Relaxed surfaces of TaPd6Na (P4/mmm)

Miller indices refer to the conventional cell with roughly a = 5.7 Å, c = 3.8 Å. A slab's termination, or an adsorbate's site, needn't be the most stable one. Unless it was free, the lattice is the bulk crystal's, which may come from another functional.

A (100) slab (6 Na, 36 Pd and 6 Ta atoms), relaxed in r2SCAN:
48
Lattice="5.6742 0 0 0 7.6744 0 0 0 31.9225" pbc="T T F"
Na 2.837 0 7.073
Pd 0 0 7.753
Pd 1.359 2.076 8.919
Pd 4.315 2.076 8.919
Pd 1.359 5.598 8.919
Pd 4.315 5.598 8.919
Pd 2.837 0 10.062
Ta 0 0 10.295
Pd 2.837 3.837 10.338
Ta 0 3.837 10.435
Pd 1.373 1.86 11.638
Pd 4.301 1.86 11.638
Pd 1.373 5.814 11.638
Pd 4.301 5.814 11.638
Na 2.837 0 13.121
Pd 0 3.837 13.085
Na 2.837 3.837 13.12
Pd 0 0 13.171
Pd 1.36 1.94 14.602
Pd 4.314 1.94 14.602
Pd 1.36 5.735 14.602
Pd 4.314 5.735 14.602
Ta 0 0 15.935
Pd 2.837 0 15.953
Ta 0 3.837 15.988
Pd 2.837 3.837 15.97
Pd 1.36 1.897 17.32
Pd 4.314 1.897 17.32
Pd 1.36 5.777 17.32
Pd 4.314 5.777 17.32
Pd 0 0 18.837
Na 2.837 0 18.802
Pd 0 3.837 18.752
Na 2.837 3.837 18.801
Pd 1.373 1.977 20.284
Pd 4.301 1.977 20.284
Pd 1.373 5.698 20.284
Pd 4.301 5.698 20.284
Ta 0 0 21.488
Pd 2.837 0 21.585
Ta 0 3.837 21.628
Pd 2.837 3.837 21.861
Pd 1.359 1.761 23.003
Pd 4.315 1.761 23.003
Pd 1.359 5.913 23.003
Pd 4.315 5.913 23.003
Pd 0 3.837 24.17
Na 2.837 3.837 24.85

A (100) slab (3 Na, 18 Pd and 3 Ta atoms), relaxed in r2SCAN with the first 8 atoms held:
24
Lattice="3.8372 0 0 0 5.6742 0 0 0 30.4465" pbc="T T F"
Pd 0 0 13.124
Na 0 2.837 13.124
Pd 1.919 1.361 14.6
Pd 1.919 4.313 14.6
Ta 0 0 15.961
Pd 0 2.837 15.961
Pd 1.919 1.361 17.322
Pd 1.919 4.313 17.322
Na 0 2.837 7.087
Pd 0 0 7.646
Pd 1.919 1.392 8.928
Pd 1.919 4.283 8.928
Pd 0 2.837 10.224
Ta 0 0 10.324
Pd 1.919 1.369 11.652
Pd 1.919 4.305 11.652
Pd 0 0 18.8
Na 0 2.837 18.793
Pd 1.919 1.375 20.265
Pd 1.919 4.299 20.265
Ta 0 0 21.521
Pd 0 2.837 21.683
Pd 1.919 1.341 22.948
Pd 1.919 4.333 22.948

A (201) slab (5 Na, 30 Pd and 5 Ta atoms), relaxed in r2SCAN:
40
Lattice="5.6742 0 0 0 9.5442 0 0 0 24.1175" pbc="T T F"
Na 2.837 7.834 6.711
Pd 1.353 0.799 7.53
Pd 4.321 0.799 7.53
Pd 2.837 3.068 7.488
Pd 1.338 5.327 7.463
Pd 4.337 5.327 7.463
Pd 0 7.79 7.555
Ta 0 3.013 7.818
Pd 2.837 6.258 9.591
Ta 0 6.237 9.689
Na 2.837 1.449 9.829
Pd 1.385 3.879 9.77
Pd 4.289 3.879 9.77
Pd 1.383 8.569 9.778
Pd 4.291 8.569 9.778
Pd 0 1.436 9.884
Pd 1.367 6.896 11.91
Pd 4.307 6.896 11.91
Pd 0 4.484 12.059
Na 2.837 4.484 12.059
Ta 0 9.256 12.059
Pd 2.837 9.256 12.059
Pd 1.367 2.072 12.208
Pd 4.307 2.072 12.208
Pd 0 7.532 14.234
Pd 1.383 0.4 14.34
Pd 4.291 0.4 14.34
Pd 1.385 5.089 14.347
Pd 4.289 5.089 14.347
Na 2.837 7.519 14.288
Ta 0 2.732 14.428
Pd 2.837 2.71 14.526
Ta 0 5.955 16.299
Pd 0 1.178 16.562
Pd 2.837 5.901 16.629
Pd 1.353 8.17 16.588
Pd 4.321 8.17 16.588
Pd 1.338 3.642 16.655
Pd 4.337 3.642 16.655
Na 2.837 1.134 17.406

A (110) slab (6 Na, 36 Pd and 6 Ta atoms), relaxed in r2SCAN with the first 24 atoms held:
48
Lattice="7.6744 0 0 3.8372 8.0245 0 0 0 26.9367" pbc="T T F"
Pd 1.919 4.012 11.381
Pd 5.756 4.012 11.381
Pd 1.919 0 11.544
Pd 5.756 0 11.544
Pd 3.837 2.006 11.462
Pd 7.674 2.006 11.462
Pd 3.837 6.018 11.462
Pd 7.674 6.018 11.462
Ta 0 0 13.468
Ta 3.837 0 13.468
Pd 1.919 1.925 13.468
Pd 5.756 1.925 13.468
Na 3.837 4.012 13.468
Na 7.674 4.012 13.468
Pd 5.756 6.1 13.468
Pd 9.593 6.1 13.468
Pd 1.919 0 15.393
Pd 5.756 0 15.393
Pd 3.837 2.006 15.474
Pd 7.674 2.006 15.474
Pd 3.837 6.018 15.474
Pd 7.674 6.018 15.474
Pd 1.919 4.012 15.556
Pd 5.756 4.012 15.556
Pd 7.674 2.628 7.522
Pd 7.674 5.399 7.521
Pd 2.438 4.012 7.571
Pd 5.236 4.012 7.571
Na 3.837 0.143 8.647
Na 3.837 7.882 8.648
Pd 1.892 2.093 9.462
Pd 5.782 2.093 9.462
Pd 5.781 5.932 9.462
Pd 9.568 5.932 9.462
Ta 7.674 4.015 9.629
Ta 3.837 4.011 9.665
Pd 2.023 2.055 17.446
Pd 5.651 2.055 17.446
Ta 7.674 3.949 17.393
Ta 3.837 4.075 17.389
Pd 5.861 5.968 17.446
Pd 9.488 5.968 17.446
Na 0 0 17.631
Na 3.837 0 18.674
Pd 7.674 2.173 19.321
Pd 1.922 4.011 19.28
Pd 5.753 4.011 19.28
Pd 3.837 5.854 19.321

A (310) slab (6 Na, 36 Pd and 6 Ta atoms), relaxed in r2SCAN with the first 20 atoms held:
48
Lattice="3.8372 0 0 0 17.9433 0 0 0 27.4239" pbc="T T F"
Pd 1.919 13.494 11.827
Na 0 0 11.899
Ta 0 8.972 11.899
Pd 1.919 4.449 11.972
Pd 1.919 1.867 12.833
Pd 0 6.28 12.797
Pd 1.919 10.693 12.76
Pd 0 15.252 12.797
Pd 1.919 8.111 13.621
Ta 0 3.589 13.694
Na 0 12.56 13.694
Pd 1.919 17.01 13.767
Pd 0 0.897 14.591
Pd 1.919 5.31 14.555
Pd 0 9.869 14.591
Pd 1.919 14.427 14.627
Pd 1.919 2.728 15.415
Na 0 7.177 15.488
Ta 0 16.149 15.488
Pd 1.919 11.627 15.561
Pd 1.919 0.282 7.521
Pd 1.919 15.182 8.421
Ta 0 1.646 8.668
Pd 1.919 3.365 9.13
Pd 0 17.004 9.124
Pd 1.919 12.642 9.28
Na 0 5.666 9.536
Pd 1.919 0.841 10.177
Pd 1.919 9.804 10.198
Ta 0 14.354 10.214
Pd 0 2.773 10.984
Pd 0 11.634 10.952
Pd 1.919 16.068 10.964
Pd 1.919 7.241 11.092
Pd 0 4.518 16.31
Pd 1.919 17.91 16.326
Pd 1.919 9.011 16.38
Pd 0 13.468 16.447
Ta 0 10.719 17.245
Pd 1.919 15.251 17.225
Pd 1.919 6.262 17.267
Na 0 1.971 17.638
Pd 0 16.99 17.997
Pd 0 8.099 18.108
Pd 1.919 12.492 18.141
Pd 1.919 9.817 18.952
Na 0 14.413 19.427
Pd 0 11.488 19.765
